Relaxed crystal structures

Sc3ZrSi4 (Pmm2), relaxed in r2SCAN:
{"group": "Pmm2", "cell": {"a": 3.924, "b": 3.696, "c": 9.902}, "sites": [["Zr", "1a", 0, 0, 0.14], ["Sc", "1b", 0, 0.5, 0.8595], ["Sc", "1c", 0.5, 0, 0.6393], ["Sc", "1d", 0.5, 0.5, 0.3592], ["Si", "1a", 0, 0, 0.4199], ["Si", "1b", 0, 0.5, 0.5799], ["Si", "1c", 0.5, 0, 0.919], ["Si", "1d", 0.5, 0.5, 0.0825]]}

Sc3ZrAl2Si4 (Amm2), relaxed in r2SCAN:
{"group": "Amm2", "cell": {"a": 3.971, "b": 9.308, "c": 9.336}, "sites": [["Zr", "2b", 0.5, 0, 0.177], ["Sc", "2b", 0.5, 0, 0.826], ["Sc", "4e", 0.5, 0.3247, 0.0015], ["Si", "2a", 0, 0, 0.3762], ["Si", "2a", 0, 0, 0.6284], ["Si", "4d", 0, 0.1275, 0.0006], ["Al", "4d", 0, 0.2488, 0.2506]]}

Sc3Mg2ZrSi4 (Amm2), relaxed in r2SCAN:
{"group": "Amm2", "cell": {"a": 3.915, "b": 9.735, "c": 9.695}, "sites": [["Zr", "2b", 0.5, 0, 0.177], ["Sc", "2b", 0.5, 0, 0.8233], ["Sc", "4e", 0.5, 0.3235, 0.0011], ["Si", "2a", 0, 0, 0.3794], ["Si", "2a", 0, 0, 0.6212], ["Si", "4d", 0, 0.1207, 0.0024], ["Mg", "4d", 0, 0.2495, 0.2514]]}

Sc4MgZrSi4 (P4/m), relaxed in r2SCAN:
{"group": "P4/m", "cell": {"a": 7.008, "c": 3.873}, "sites": [["Mg", "1a", 0, 0, 0], ["Zr", "1c", 0.5, 0.5, 0], ["Sc", "4k", 0.1745, 0.6772, 0.5], ["Si", "4j", 0.3844, 0.8749, 0]]}

Sc7Mg3Zr2Si8 (P2/m), relaxed in r2SCAN:
{"group": "P2/m", "cell": {"a": 9.84, "b": 3.883, "c": 9.772, "beta": 89.98}, "sites": [["Sc", "1a", 0, 0, 0], ["Mg", "1d", 0.5, 0, 0], ["Mg", "1c", 0, 0, 0.5], ["Mg", "1g", 0.5, 0, 0.5], ["Zr", "2n", 0.2576, 0.5, 0.0754], ["Sc", "2n", 0.9265, 0.5, 0.2514], ["Sc", "2n", 0.7507, 0.5, 0.5722], ["Sc", "2n", 0.426, 0.5, 0.7494], ["Si", "2m", 0.1306, 0, 0.2448], ["Si", "2m", 0.7536, 0, 0.1284], ["Si", "2m", 0.6276, 0, 0.7504], ["Si", "2m", 0.2516, 0, 0.6295]]}

MgZr2Si2 (P4/mbm), relaxed in r2SCAN:
{"group": "P4/mbm", "cell": {"a": 6.932, "c": 3.798}, "sites": [["Mg", "2a", 0, 0, 0], ["Zr", "4h", 0.1694, 0.6694, 0.5], ["Si", "4g", 0.3748, 0.8748, 0]]}

Sc3Mg2ZrSi4 (Cmcm), relaxed in r2SCAN:
{"group": "Cmcm", "cell": {"a": 9.728, "b": 9.691, "c": 7.838}, "sites": [["Zr", "4c", 0, 0.177, 0.25], ["Sc", "4c", 0, 0.8237, 0.25], ["Sc", "8g", 0.3232, -0.0006, 0.25], ["Si", "8f", 0, 0.379, -0.0008], ["Si", "8e", 0.1207, 0, 0], ["Mg", "8d", 0.25, 0.25, 0]]}
